Relaxed surfaces of MoS2 (P63/mmc)

Miller indices refer to the conventional cell with roughly a = 3.2 Å, c = 12.6 Å. A slab's termination, or an adsorbate's site, needn't be the most stable one. Unless it was free, the lattice is the bulk crystal's, which may come from another functional.

A (0001) slab (2 Mo and 4 S atoms), relaxed in r2SCAN+D4:
6
Lattice="3.1769 0 0 -1.5885 2.7513 0 0 0 23.9727" pbc="T T F"
S 1.588 0.917 7.285
Mo 0 0 8.84
S 1.588 0.917 10.392
S 0 1.834 13.581
Mo 0 0 15.133
S 0 1.834 16.687
